Relaxed structures from a DFT study of these cases:
- the reaction Hf(NMe2)4 → HfC8H24N4(H)* (in which the surface's O-H bond parts, with what it took from the surface in brackets; Hf(NMe2)4 = tetrakis(dimethylamido)hafnium) at a full inhibitor layer of 3-hexyne (bound by hexyne + H* → C6H11*; 2.5 per nm²), less one molecule per cell, on amorphous HfO2 with 6.7 OH per nm²
- tetrakis(dimethylamido)hafnium adsorbed on a full inhibitor layer of 3-hexyne (bound by hexyne + H* → C6H11*; 2.5 per nm²), less one molecule per cell, on amorphous HfO2 with 6.7 OH per nm²
- the reaction O-H* + Hf(NMe2)4 → O-Hf(NMe2)3* + HNMe2 (Hf(NMe2)4 = tetrakis(dimethylamido)hafnium) at a full inhibitor layer of 3-hexyne (bound by hexyne + H* → C6H11*; 2.5 per nm²) on amorphous HfO2 with 6.7 OH per nm²
- the reaction O-[C6H11]* + Hf(NMe2)4 → O-Hf(NMe2)3* + [C6H11]NMe2 (Hf(NMe2)4 = tetrakis(dimethylamido)hafnium) at a full inhibitor layer of 3-hexyne (bound by hexyne + H* → C6H11*; 2.5 per nm²), less one molecule per cell, on amorphous HfO2 with 6.7 OH per nm²
- the reaction O-H* + Hf(NMe2)4 → O-Hf(NMe2)3* + HNMe2 (Hf(NMe2)4 = tetrakis(dimethylamido)hafnium) at a full inhibitor layer of 3-hexyne (bound by hexyne + H* → C6H11*; 2.5 per nm²), less one molecule per cell, on amorphous HfO2 with 6.7 OH per nm²
- the reaction Hf(NMe2)4 → HfC8H24N4(H)* (in which the surface's O-H bond parts, with what it took from the surface in brackets; Hf(NMe2)4 = tetrakis(dimethylamido)hafnium) at a full inhibitor layer of 3-hexyne (bound by hexyne + H* → C6H11*; 2.5 per nm²) on amorphous HfO2 with 6.7 OH per nm²
- tetrakis(dimethylamido)hafnium adsorbed on a full inhibitor layer of 3-hexyne (bound by hexyne + H* → C6H11*; 2.5 per nm²) on amorphous HfO2 with 6.7 OH per nm²
- the reaction O-[C6H11]* + Hf(NMe2)4 → O-Hf(NMe2)3* + [C6H11]NMe2 (Hf(NMe2)4 = tetrakis(dimethylamido)hafnium) at a full inhibitor layer of 3-hexyne (bound by hexyne + H* → C6H11*; 2.5 per nm²) on amorphous HfO2 with 6.7 OH per nm²

They can include metastable forms and reference structures, such as a clean host or a free molecule. Learned potentials proposed many of the starting structures, and made any amorphous part.

A slab (C20H58Hf29N4O63), relaxed in r2SCAN+rVV10 with the first 49 atoms held:
174
Lattice="11.0452 0 0 -0.3012 10.8186 0 0 0 32.5" pbc="T T F"
H 3.936 6.808 6
O 4.147 7.473 6.655
H 0.503 1.544 7.021
H 2.618 3.776 7.005
O 1.034 0.885 7.479
O 1.971 3.436 7.627
H 6.892 8.544 7.691
O 1.544 9.102 7.869
O 9.528 8.735 8.066
Hf 3.057 7.979 8.209
H 4.377 10.627 8.22
O 2.018 6.307 8.3
O 4.565 9.685 8.312
O 6.901 8.257 8.61
Hf -0.088 9.996 8.559
O 10.165 4.413 8.75
Hf 2.333 1.742 8.914
O 4.261 1.958 8.916
Hf 1.026 4.792 8.981
H 6.879 6.044 8.958
O 9.872 0.572 9.287
O 6.962 5.309 9.578
O 7.571 2.533 9.751
Hf 8.725 8.243 9.782
O 1.72 0.124 9.932
Hf 5.617 9.168 10.042
O 1.548 3.061 10.13
Hf 8.717 4.309 10.109
O 3.958 7.954 10.117
Hf 5.618 2.347 10.356
O 9.403 6.454 10.389
O 10.53 9.066 10.431
O 5.564 0.263 10.567
Hf 8.797 1.012 10.78
O 7.66 9.826 10.836
O 0.983 5.385 10.872
O 5.046 4.194 10.951
O 6.887 7.56 10.973
O 9.74 2.813 11.216
Hf 6.206 5.764 11.69
O 1.466 8.172 11.661
Hf 0.733 10.249 11.7
Hf -0.152 6.857 11.828
Hf 0.517 3.438 11.92
O 7.726 4.499 11.956
O 4.279 2.079 12.061
O 6.846 1.814 12.203
Hf 3.387 7.977 12.179
O 5.192 9.052 12.168
O 9.947 0.164 12.271
O 0.973 1.474 12.335
O 4.174 6.115 12.327
Hf 5.161 0.303 12.641
O 10.293 5.037 12.592
O 2.792 10.178 12.553
Hf 4.024 4.005 12.765
O 9.41 8.094 12.799
Hf 7.386 8.691 12.75
O 2.085 3.868 13.15
O 6.755 6.874 13.467
O 6.697 10.455 13.492
Hf 7.472 3.127 13.605
O 5.775 4.264 13.597
O 0.447 9.901 13.73
O 0.407 6.861 13.913
Hf 10.784 1.059 13.988
O -0.076 3.15 14.219
O 3.022 8.106 14.25
O 8.857 1.733 14.287
O 4.445 0.116 14.536
Hf 10.233 5.147 14.576
O 8.278 4.707 14.818
Hf 10.161 8.597 14.754
Hf 2.252 10.082 14.76
H 5.739 4.947 14.878
O 7.929 8.752 14.851
O 6.525 1.871 15.02
O 3.185 5.195 14.993
Hf 7.906 0.14 15.149
O 1.575 1.223 15.052
Hf 1.852 3.326 15.145
O 3.892 2.872 15.267
Hf 7.453 6.662 15.383
Hf 1.933 6.793 15.381
O 9.621 10.517 15.394
O 9.492 6.828 15.602
O 0.749 5.04 15.817
O 5.825 5.381 15.803
O 0.992 8.616 15.867
Hf 4.923 1.342 16.076
O 3.114 10.701 16.707
O 6.596 0.063 16.772
Hf 4.183 4.631 16.776
O 7.003 7.459 17.128
O 2.345 3.562 17.234
O 2.973 6.41 17.182
H 6.152 10.084 17.339
H 0.694 1.529 17.513
H 4.737 8.457 17.477
H 2.518 10.787 17.458
O 5.061 2.798 17.571
H 1.669 4.122 17.635
H 7.209 4.506 17.623
H 9.337 3.287 17.706
H 9.792 4.992 17.795
H 9.393 7.999 17.948
H 0.242 10.618 17.866
H 3.172 6.883 17.995
H 10.197 0.859 18.067
C 0.235 0.804 18.201
H 5.755 2.988 18.228
C 6.618 8.054 18.249
H 8.861 9.647 18.309
C 9.608 4.095 18.396
C 5.378 8.586 18.35
O 4.941 5.304 18.54
C 7.183 4.586 18.708
C 9.006 8.65 18.734
H 10.543 3.816 18.889
H 8.306 1.456 19.075
H 2.551 1.787 19.132
H 2.691 8.565 19.082
C 6.026 5.016 19.264
C 7.695 8.103 19.298
C 8.492 4.348 19.407
H 4.499 10.241 19.404
H 2.459 0.041 19.5
H 7.316 0.06 19.504
H 9.767 8.732 19.513
N 0.605 1.065 19.572
C 4.724 9.176 19.561
H 7.854 7.081 19.656
C 2.044 1.032 19.753
C 7.721 1.008 19.885
C 3.416 8.452 19.896
H 8.775 5.211 20.024
H 6.864 1.679 20.071
H 8.433 3.509 20.11
H 3.597 7.384 20.054
H 7.372 8.7 20.151
H 5.391 9.132 20.424
H 3.745 4.657 20.727
C 5.835 5.218 20.74
H 2.313 1.223 20.799
H 1.388 3.729 20.753
H 2.95 8.854 20.798
H 0.297 5.114 20.937
H 5.647 6.286 20.911
N 8.523 0.82 21.075
H 4.833 3.334 21.147
Hf 10.489 1.375 21.216
C 4.654 4.405 21.274
H 6.751 4.96 21.276
C 0.691 4.216 21.442
H 10.739 9.438 21.592
N 10.679 3.307 21.822
H 6.997 10.116 21.901
C 7.74 0.272 22.162
H 1.266 4.561 22.315
H 4.484 4.599 22.335
H 9.275 4.821 22.299
H 6.905 0.938 22.437
H 1.133 9.416 22.622
C 0.079 9.736 22.575
C 9.735 3.919 22.731
N 0.238 0.345 22.774
H 8.364 0.128 23.048
H 8.927 3.221 22.974
H 10.571 9.159 23.332
H 10.216 4.219 23.676
C 0.771 0.778 24.042
H 1.844 0.543 24.135
H 0.65 1.857 24.153
H 0.262 0.286 24.887

A slab (C12H34Hf28O63), relaxed in r2SCAN+rVV10 with the first 49 atoms held:
137
Lattice="11.0452 0 0 -0.3012 10.8186 0 0 0 30" pbc="T T F"
H 3.936 6.808 6
O 4.147 7.473 6.655
H 0.503 1.544 7.021
H 2.618 3.776 7.005
O 1.034 0.885 7.479
O 1.971 3.436 7.627
H 6.892 8.544 7.691
O 1.544 9.102 7.87
O 9.528 8.735 8.066
Hf 3.057 7.979 8.209
H 4.377 10.627 8.22
O 2.018 6.307 8.3
O 4.565 9.685 8.312
O 6.901 8.257 8.61
Hf -0.088 9.996 8.559
O 10.165 4.413 8.75
Hf 2.333 1.742 8.914
O 4.261 1.958 8.916
Hf 1.026 4.792 8.981
H 6.879 6.044 8.958
O 9.872 0.572 9.287
O 6.962 5.309 9.578
O 7.571 2.533 9.751
Hf 8.725 8.243 9.782
O 1.72 0.124 9.932
Hf 5.617 9.168 10.042
O 1.548 3.061 10.13
Hf 8.717 4.309 10.109
O 3.958 7.954 10.117
Hf 5.618 2.347 10.356
O 9.403 6.454 10.389
O 10.53 9.066 10.431
O 5.564 0.263 10.567
Hf 8.797 1.012 10.78
O 7.66 9.826 10.836
O 0.983 5.385 10.872
O 5.046 4.194 10.951
O 6.887 7.56 10.973
O 9.74 2.813 11.216
Hf 6.206 5.764 11.69
O 1.466 8.172 11.661
Hf 0.733 10.249 11.7
Hf -0.152 6.857 11.828
Hf 0.517 3.438 11.92
O 7.726 4.499 11.956
O 4.279 2.079 12.061
O 6.846 1.814 12.203
Hf 3.387 7.977 12.179
O 5.192 9.052 12.168
O 9.949 0.167 12.27
O 0.976 1.476 12.338
O 4.173 6.115 12.329
O 2.79 10.176 12.55
Hf 5.166 0.304 12.639
O 10.294 5.04 12.596
Hf 7.388 8.695 12.749
Hf 4.023 4 12.771
O 9.414 8.094 12.798
O 2.082 3.876 13.15
O 6.761 6.881 13.469
O 6.697 10.457 13.494
Hf 7.478 3.133 13.6
O 5.782 4.275 13.584
O 0.447 9.904 13.729
O 0.408 6.863 13.921
Hf 10.785 1.063 13.99
O -0.077 3.155 14.223
O 8.858 1.737 14.28
O 3.016 8.106 14.251
O 4.443 0.108 14.529
Hf 10.234 5.154 14.582
O 8.279 4.711 14.824
H 5.741 4.966 14.842
Hf 10.162 8.601 14.753
O 7.937 8.761 14.847
Hf 2.25 10.077 14.756
O 6.526 1.877 15.015
O 3.178 5.206 14.997
Hf 7.912 0.145 15.149
O 1.569 1.227 15.066
Hf 1.851 3.324 15.147
O 3.896 2.877 15.22
Hf 7.446 6.678 15.39
Hf 1.933 6.796 15.392
O 9.623 10.524 15.392
O 9.485 6.835 15.611
O 0.742 5.043 15.835
O 5.819 5.397 15.771
O 0.993 8.623 15.868
Hf 4.92 1.347 16.056
O 3.111 10.701 16.701
O 6.592 0.069 16.762
Hf 4.2 4.641 16.764
O 6.925 7.52 17.1
H 9.145 2.934 17.223
O 2.365 3.557 17.223
O 3.003 6.422 17.196
H 7.208 4.403 17.384
H 6.171 10.116 17.361
H 2.504 10.787 17.442
O 5.043 2.799 17.546
H 1.692 4.12 17.623
H 9.379 8.415 17.686
H 4.74 8.597 17.767
H 3.259 6.919 17.979
H 5.77 2.982 18.172
C 9.086 2.752 18.302
C 6.687 8.08 18.279
H 8.396 1.917 18.454
C 7.27 4.454 18.469
O 5.07 5.307 18.483
H 8.78 9.895 18.453
H 10.075 2.446 18.649
C 5.489 8.647 18.556
C 9.05 8.851 18.631
H 9.343 4.799 18.889
C 8.588 4.009 19.024
H 4.681 0.365 19.108
C 6.193 4.956 19.121
C 7.871 8.061 19.203
H 8.167 7.016 19.337
H 9.901 8.835 19.314
H 6.346 0.373 19.684
C 5.066 9.255 19.861
C 5.048 10.788 19.876
H 8.531 3.82 20.099
H 4.059 8.896 20.105
H 7.599 8.455 20.183
C 6.103 5.134 20.609
H 5.708 8.902 20.672
H 5.005 0.352 20.84
H 4.199 4.109 20.764
H 5.703 6.137 20.79
H 5.594 3.087 21.115
H 7.093 5.091 21.064
C 5.18 4.09 21.241
H 5.046 4.27 22.308

A slab (C12H34Hf28O63), relaxed in r2SCAN+rVV10 with the first 49 atoms held:
137
Lattice="11.0452 0 0 -0.3012 10.8186 0 0 0 30" pbc="T T F"
H 3.936 6.808 6
O 4.147 7.473 6.655
H 0.503 1.544 7.021
H 2.618 3.776 7.005
O 1.034 0.885 7.479
O 1.971 3.436 7.627
H 6.892 8.544 7.691
O 1.544 9.102 7.87
O 9.528 8.735 8.066
Hf 3.057 7.979 8.209
H 4.377 10.627 8.22
O 2.018 6.307 8.3
O 4.565 9.685 8.312
O 6.901 8.257 8.61
Hf -0.088 9.996 8.559
O 10.165 4.413 8.75
Hf 2.333 1.742 8.914
O 4.261 1.958 8.916
Hf 1.026 4.792 8.981
H 6.879 6.044 8.958
O 9.872 0.572 9.287
O 6.962 5.309 9.578
O 7.571 2.533 9.751
Hf 8.725 8.243 9.782
O 1.72 0.124 9.932
Hf 5.617 9.168 10.042
O 1.548 3.061 10.13
Hf 8.717 4.309 10.109
O 3.958 7.954 10.117
Hf 5.618 2.347 10.356
O 9.403 6.454 10.389
O 10.53 9.066 10.431
O 5.564 0.263 10.567
Hf 8.797 1.012 10.78
O 7.66 9.826 10.836
O 0.983 5.385 10.872
O 5.046 4.194 10.951
O 6.887 7.56 10.973
O 9.74 2.813 11.216
Hf 6.206 5.764 11.69
O 1.466 8.172 11.661
Hf 0.733 10.249 11.7
Hf -0.152 6.857 11.828
Hf 0.517 3.438 11.92
O 7.726 4.499 11.956
O 4.279 2.079 12.061
O 6.846 1.814 12.203
Hf 3.387 7.977 12.179
O 5.192 9.052 12.168
O 9.949 0.167 12.269
O 0.978 1.475 12.338
O 4.174 6.117 12.329
Hf 5.164 0.303 12.64
O 10.292 5.038 12.591
O 2.79 10.18 12.554
Hf 4.028 4 12.776
O 9.41 8.096 12.802
Hf 7.384 8.69 12.752
O 2.085 3.879 13.148
O 6.759 6.874 13.469
O 6.699 10.456 13.49
Hf 7.478 3.132 13.597
O 5.785 4.278 13.592
O 0.447 9.904 13.729
O 0.409 6.862 13.912
Hf 10.782 1.06 13.987
O -0.076 3.152 14.212
O 8.858 1.737 14.286
O 3.02 8.109 14.25
O 4.451 0.1 14.538
Hf 10.237 5.15 14.576
O 8.285 4.705 14.823
Hf 10.159 8.602 14.754
Hf 2.25 10.079 14.759
H 5.748 4.947 14.874
O 7.921 8.753 14.859
O 6.522 1.88 15.006
O 3.189 5.21 14.993
Hf 7.905 0.146 15.146
O 1.565 1.224 15.065
Hf 1.85 3.32 15.138
O 3.896 2.877 15.216
Hf 7.459 6.658 15.385
Hf 1.93 6.796 15.379
O 9.618 10.519 15.391
O 9.497 6.833 15.6
O 0.749 5.037 15.818
O 5.832 5.377 15.804
O 0.993 8.622 15.864
Hf 4.919 1.355 16.056
O 3.102 10.723 16.707
O 6.598 0.089 16.769
Hf 4.181 4.647 16.77
O 2.353 3.549 17.216
O 2.965 6.417 17.185
O 7.032 7.418 17.152
H 6.156 10.097 17.318
H 2.782 0.034 17.43
H 4.763 8.447 17.432
O 5.037 2.806 17.555
H 1.677 4.112 17.612
H 9.577 3.833 17.676
H 7.173 4.364 17.689
H 9.378 8.266 17.902
H 3.165 6.89 17.998
H 5.696 2.982 18.249
H 9.641 5.51 18.216
C 6.639 8.077 18.232
C 5.402 8.622 18.297
H 8.78 9.855 18.404
O 4.945 5.326 18.524
C 9.628 4.473 18.563
C 8.978 8.835 18.744
C 7.142 4.503 18.769
H 2.721 8.782 18.944
H 10.574 4.268 19.069
H 4.603 10.393 19.21
C 6.007 5.033 19.282
C 7.708 8.174 19.284
C 4.761 9.331 19.449
C 8.432 4.207 19.479
H 9.751 8.882 19.513
H 7.942 7.152 19.603
H 8.475 3.161 19.81
C 3.403 8.717 19.798
H 3.514 7.663 20.07
H 7.34 8.715 20.157
H 5.409 9.314 20.328
H 8.528 4.81 20.387
H 2.929 9.233 20.636
C 5.791 5.354 20.733
H 3.709 4.757 20.751
H 5.58 6.428 20.804
H 4.817 3.495 21.288
C 4.619 4.569 21.321
H 6.698 5.161 21.308
H 4.439 4.849 22.36

A slab (C12H34Hf28O63), relaxed in r2SCAN+rVV10 with the first 49 atoms held:
137
Lattice="11.0452 0 0 -0.3012 10.8186 0 0 0 30" pbc="T T F"
H 3.936 6.808 6
O 4.147 7.473 6.655
H 0.503 1.544 7.021
H 2.618 3.776 7.005
O 1.034 0.885 7.479
O 1.971 3.436 7.627
H 6.892 8.544 7.691
O 1.544 9.102 7.87
O 9.528 8.735 8.066
Hf 3.057 7.979 8.209
H 4.377 10.627 8.22
O 2.018 6.307 8.3
O 4.565 9.685 8.312
O 6.901 8.257 8.61
Hf -0.088 9.996 8.559
O 10.165 4.413 8.75
Hf 2.333 1.742 8.914
O 4.261 1.958 8.916
Hf 1.026 4.792 8.981
H 6.879 6.044 8.958
O 9.872 0.572 9.287
O 6.962 5.309 9.578
O 7.571 2.533 9.751
Hf 8.725 8.243 9.782
O 1.72 0.124 9.932
Hf 5.617 9.168 10.042
O 1.548 3.061 10.13
Hf 8.717 4.309 10.109
O 3.958 7.954 10.117
Hf 5.618 2.347 10.356
O 9.403 6.454 10.389
O 10.53 9.066 10.431
O 5.564 0.263 10.567
Hf 8.797 1.012 10.78
O 7.66 9.826 10.836
O 0.983 5.385 10.872
O 5.046 4.194 10.951
O 6.887 7.56 10.973
O 9.74 2.813 11.216
Hf 6.206 5.764 11.69
O 1.466 8.172 11.661
Hf 0.733 10.249 11.7
Hf -0.152 6.857 11.828
Hf 0.517 3.438 11.92
O 7.726 4.499 11.956
O 4.279 2.079 12.061
O 6.846 1.814 12.203
Hf 3.387 7.977 12.179
O 5.192 9.052 12.168
O 9.949 0.167 12.269
O 0.979 1.476 12.338
O 4.174 6.118 12.329
Hf 5.164 0.303 12.64
O 10.291 5.038 12.591
O 2.79 10.18 12.555
Hf 4.027 4 12.775
O 9.409 8.095 12.802
Hf 7.384 8.69 12.753
O 2.084 3.881 13.148
O 6.758 6.874 13.469
O 6.698 10.456 13.491
Hf 7.477 3.132 13.598
O 5.783 4.277 13.592
O 0.447 9.904 13.73
O 0.409 6.862 13.912
Hf 10.783 1.06 13.988
O -0.076 3.152 14.212
O 8.858 1.737 14.286
O 3.02 8.109 14.251
O 4.451 0.101 14.538
Hf 10.237 5.149 14.575
O 8.284 4.705 14.824
Hf 10.159 8.601 14.754
Hf 2.251 10.079 14.758
H 5.747 4.947 14.877
O 7.921 8.752 14.86
O 6.523 1.88 15.008
O 3.188 5.21 14.995
Hf 7.905 0.146 15.147
O 1.564 1.225 15.067
Hf 1.85 3.32 15.139
O 3.895 2.876 15.218
Hf 7.459 6.657 15.385
Hf 1.929 6.795 15.38
O 9.618 10.519 15.391
O 9.497 6.832 15.601
O 0.748 5.037 15.819
O 5.832 5.377 15.805
O 0.993 8.621 15.864
Hf 4.919 1.354 16.058
O 3.103 10.721 16.707
O 6.597 0.087 16.77
Hf 4.18 4.647 16.772
O 2.352 3.55 17.216
O 2.962 6.418 17.186
O 7.034 7.415 17.154
H 6.154 10.094 17.317
H 2.783 0.03 17.43
H 4.765 8.44 17.438
O 5.034 2.805 17.558
H 1.676 4.113 17.611
H 9.541 3.726 17.673
H 7.169 4.356 17.687
H 9.389 8.25 17.903
H 3.162 6.889 18
H 9.663 5.419 18.15
C 6.644 8.076 18.233
H 5.694 2.981 18.251
C 5.406 8.617 18.302
H 8.787 9.845 18.378
C 9.623 4.397 18.535
O 4.945 5.326 18.523
C 8.986 8.831 18.735
C 7.142 4.502 18.766
H 2.726 8.788 18.94
H 10.569 4.182 19.037
H 4.614 10.39 19.22
C 6.011 5.039 19.279
C 7.715 8.177 19.282
C 8.433 4.204 19.475
H 9.755 8.892 19.505
C 4.766 9.327 19.454
H 7.948 7.157 19.606
C 3.404 8.719 19.797
H 8.451 3.173 19.855
H 3.509 7.664 20.069
H 7.351 8.724 20.152
H 5.411 9.302 20.336
H 8.557 4.846 20.353
H 2.929 9.237 20.633
C 5.804 5.374 20.728
H 3.713 4.811 20.762
H 5.608 6.452 20.79
H 4.804 3.534 21.301
C 4.623 4.611 21.328
H 6.711 5.174 21.3
H 4.454 4.902 22.366

A slab (C12H34Hf28O63), relaxed in r2SCAN+rVV10 with the first 49 atoms held:
137
Lattice="11.0452 0 0 -0.3012 10.8186 0 0 0 30" pbc="T T F"
H 3.936 6.808 6
O 4.147 7.473 6.655
H 0.503 1.544 7.021
H 2.618 3.776 7.005
O 1.034 0.885 7.479
O 1.971 3.436 7.627
H 6.892 8.544 7.691
O 1.544 9.102 7.87
O 9.528 8.735 8.066
Hf 3.057 7.979 8.209
H 4.377 10.627 8.22
O 2.018 6.307 8.3
O 4.565 9.685 8.312
O 6.901 8.257 8.61
Hf -0.088 9.996 8.559
O 10.165 4.413 8.75
Hf 2.333 1.742 8.914
O 4.261 1.958 8.916
Hf 1.026 4.792 8.981
H 6.879 6.044 8.958
O 9.872 0.572 9.287
O 6.962 5.309 9.578
O 7.571 2.533 9.751
Hf 8.725 8.243 9.782
O 1.72 0.124 9.932
Hf 5.617 9.168 10.042
O 1.548 3.061 10.13
Hf 8.717 4.309 10.109
O 3.958 7.954 10.117
Hf 5.618 2.347 10.356
O 9.403 6.454 10.389
O 10.53 9.066 10.431
O 5.564 0.263 10.567
Hf 8.797 1.012 10.78
O 7.66 9.826 10.836
O 0.983 5.385 10.872
O 5.046 4.194 10.951
O 6.887 7.56 10.973
O 9.74 2.813 11.216
Hf 6.206 5.764 11.69
O 1.466 8.172 11.661
Hf 0.733 10.249 11.7
Hf -0.152 6.857 11.828
Hf 0.517 3.438 11.92
O 7.726 4.499 11.956
O 4.279 2.079 12.061
O 6.846 1.814 12.203
Hf 3.387 7.977 12.179
O 5.192 9.052 12.168
O 9.949 0.167 12.269
O 0.977 1.476 12.338
O 4.173 6.116 12.327
Hf 5.163 0.303 12.639
O 10.293 5.038 12.593
O 2.792 10.179 12.552
Hf 4.025 4.003 12.772
O 9.411 8.095 12.797
Hf 7.385 8.692 12.751
O 2.084 3.875 13.149
O 6.756 6.878 13.471
O 6.697 10.456 13.492
Hf 7.476 3.13 13.601
O 5.78 4.27 13.594
O 0.448 9.904 13.728
O 0.407 6.863 13.913
Hf 10.785 1.062 13.99
O -0.075 3.153 14.221
O 3.02 8.107 14.247
O 8.858 1.735 14.284
O 4.446 0.109 14.536
Hf 10.235 5.15 14.578
O 8.279 4.711 14.818
Hf 10.162 8.6 14.75
Hf 2.251 10.079 14.757
H 5.752 4.943 14.878
O 7.932 8.756 14.85
O 6.526 1.873 15.018
O 3.187 5.201 14.995
Hf 7.91 0.14 15.147
O 1.568 1.224 15.065
Hf 1.853 3.324 15.146
O 3.895 2.871 15.238
Hf 7.452 6.666 15.388
Hf 1.935 6.796 15.382
O 9.623 10.52 15.392
O 9.489 6.832 15.604
O 0.75 5.046 15.822
O 5.836 5.374 15.804
O 0.992 8.619 15.862
Hf 4.922 1.346 16.064
O 3.107 10.702 16.706
O 6.6 0.063 16.768
Hf 4.188 4.64 16.775
O 6.979 7.478 17.127
O 2.352 3.563 17.225
O 2.99 6.433 17.18
H 6.188 10.109 17.367
H 2.489 10.798 17.436
H 9.294 3.49 17.466
O 5.039 2.801 17.559
H 1.679 4.131 17.619
H 7.121 4.42 17.682
H 9.453 8.248 17.712
H 4.789 8.553 17.787
H 9.7 5.135 17.957
H 3.226 6.901 17.985
H 5.706 2.978 18.248
C 9.552 4.117 18.327
C 6.74 8.049 18.3
H 8.906 9.788 18.393
O 4.957 5.321 18.524
C 5.54 8.613 18.574
C 9.134 8.745 18.628
H 10.502 3.759 18.73
C 7.13 4.487 18.769
H 4.684 0.302 19.112
C 7.921 8.033 19.229
C 5.997 4.998 19.308
H 9.977 8.733 19.321
C 8.445 4.072 19.38
H 8.174 6.983 19.416
H 6.347 0.349 19.694
H 8.39 3.053 19.786
C 5.11 9.216 19.88
C 5.056 10.746 19.887
H 4.113 8.834 20.129
H 8.73 4.709 20.217
H 7.659 8.483 20.188
H 5.762 8.881 20.69
H 5.002 0.309 20.847
C 5.666 5.277 20.751
H 5.319 6.316 20.779
H 4.775 4.679 20.977
H 7.569 5.73 21.703
H 7.098 4.032 21.822
C 6.72 5.055 21.823
H 6.288 5.247 22.807

A slab (C20H58Hf29N4O63), relaxed in r2SCAN+rVV10 with the first 49 atoms held:
174
Lattice="11.0452 0 0 -0.3012 10.8186 0 0 0 32.5" pbc="T T F"
H 3.936 6.808 6
O 4.147 7.473 6.655
H 0.503 1.544 7.021
H 2.618 3.776 7.005
O 1.034 0.885 7.479
O 1.971 3.436 7.627
H 6.892 8.544 7.691
O 1.544 9.102 7.869
O 9.528 8.735 8.066
Hf 3.057 7.979 8.209
H 4.377 10.627 8.22
O 2.018 6.307 8.3
O 4.565 9.685 8.312
O 6.901 8.257 8.61
Hf -0.088 9.996 8.559
O 10.165 4.413 8.75
Hf 2.333 1.742 8.914
O 4.261 1.958 8.916
Hf 1.026 4.792 8.981
H 6.879 6.044 8.958
O 9.872 0.572 9.287
O 6.962 5.309 9.578
O 7.571 2.533 9.751
Hf 8.725 8.243 9.782
O 1.72 0.124 9.932
Hf 5.617 9.168 10.042
O 1.548 3.061 10.13
Hf 8.717 4.309 10.109
O 3.958 7.954 10.117
Hf 5.618 2.347 10.356
O 9.403 6.454 10.389
O 10.53 9.066 10.431
O 5.564 0.263 10.567
Hf 8.797 1.012 10.78
O 7.66 9.826 10.836
O 0.983 5.385 10.872
O 5.046 4.194 10.951
O 6.887 7.56 10.973
O 9.74 2.813 11.216
Hf 6.206 5.764 11.69
O 1.466 8.172 11.661
Hf 0.733 10.249 11.7
Hf -0.152 6.857 11.828
Hf 0.517 3.438 11.92
O 7.726 4.499 11.956
O 4.279 2.079 12.061
O 6.846 1.814 12.203
Hf 3.387 7.977 12.179
O 5.192 9.052 12.168
O 9.955 0.166 12.268
O 0.971 1.485 12.338
O 4.164 6.115 12.34
Hf 5.165 0.303 12.633
O 10.301 5.035 12.606
O 2.787 10.192 12.55
Hf 7.383 8.697 12.748
Hf 4.015 3.982 12.798
O 9.407 8.097 12.793
O 2.064 3.883 13.171
O 6.751 6.885 13.47
O 6.704 10.462 13.484
Hf 7.486 3.136 13.589
O 5.793 4.29 13.575
O 0.453 9.912 13.735
O 0.394 6.884 13.913
Hf 10.795 1.071 13.989
O 3.017 8.121 14.244
O 8.868 1.742 14.263
O -0.074 3.161 14.291
O 4.471 0.073 14.528
Hf 10.242 5.16 14.59
Hf 10.148 8.606 14.74
O 8.284 4.718 14.822
O 7.935 8.763 14.85
Hf 2.258 10.113 14.772
H 5.76 4.919 14.851
O 1.594 1.236 15.042
O 6.539 1.885 14.993
O 3.16 5.196 15.017
Hf 7.912 0.158 15.137
O 3.912 2.886 15.116
Hf 1.852 3.349 15.209
Hf 7.439 6.658 15.376
Hf 1.928 6.831 15.37
O 9.624 10.531 15.39
O 9.475 6.842 15.62
O 0.751 5.099 15.845
O 5.833 5.351 15.786
O 0.984 8.627 15.873
Hf 4.908 1.374 16.015
Hf 4.168 4.642 16.745
O 3.113 10.804 16.715
O 6.597 0.102 16.757
O 3.073 6.535 17.139
O 6.848 7.484 17.085
H 0.343 1.333 17.189
H 9.135 3.353 17.223
O 2.39 3.525 17.277
H 0.513 10.462 17.318
H 2.83 0.331 17.427
H 6.206 10.16 17.371
O 5.029 2.81 17.518
H 7.031 4.398 17.535
H 9.521 8.36 17.635
H 8.156 2.02 17.831
H 3.511 7.092 17.792
C 0.569 0.538 17.902
H 4.879 8.831 18.046
C 8.874 2.793 18.128
H 5.753 3.037 18.142
H 10.74 5.179 18.216
C 6.792 8.016 18.294
H 10.691 0.308 18.448
H 2.038 5.488 18.389
H 0.235 6.851 18.421
H 9.768 2.306 18.509
O 4.939 5.372 18.503
H 8.826 9.736 18.495
C 7.062 4.397 18.622
C 9.166 8.706 18.607
C 5.731 8.742 18.721
N 1.647 0.931 18.799
C 0.171 5.871 18.908
H 8.318 6.762 19.038
C 8.033 7.815 19.116
H 2.121 9.801 19.089
C 8.273 3.715 19.183
C 6.003 4.991 19.222
Hf 1.892 2.948 19.261
N 1.515 5.379 19.26
H 10.02 8.706 19.289
H 6.795 0.512 19.528
H 4.601 1.518 19.486
H 9.045 4.418 19.508
C 1.695 10.636 19.668
H 10.607 5.966 19.806
H 2.146 7.335 19.802
H 8.023 3.124 20.067
C 5.63 9.403 20.073
H 10.716 0.93 20.249
C 2.178 6.31 20.191
H 7.828 8.024 20.168
H 4.607 9.768 20.195
H 0.816 10.237 20.197
H 3.217 6.012 20.316
H 7.637 10.234 20.291
C 6.6 10.569 20.305
H 2.724 0.122 20.42
C 4.564 1.981 20.473
H 5.491 2.558 20.608
N 3.381 2.796 20.63
N 0.275 2.93 20.589
C 5.831 5.347 20.673
H 5.58 6.415 20.66
H 5.778 8.668 20.876
C 10.602 1.728 20.976
H 4.923 4.845 21.022
H 9.524 1.924 21.084
H 4.577 1.174 21.22
H 1.681 6.309 21.161
H 6.722 0.224 21.273
H 7.904 5.567 21.289
H 0.466 4.872 21.404
H 9.891 4.18 21.54
C -0.079 3.947 21.559
C 6.978 5.11 21.643
H 7.171 4.05 21.81
H 10.949 1.348 21.951
C 3.201 3.148 22.028
H 2.419 3.895 22.156
H 4.127 3.559 22.454
H 2.932 2.269 22.633
H 0.144 3.606 22.583
H 6.739 5.554 22.611
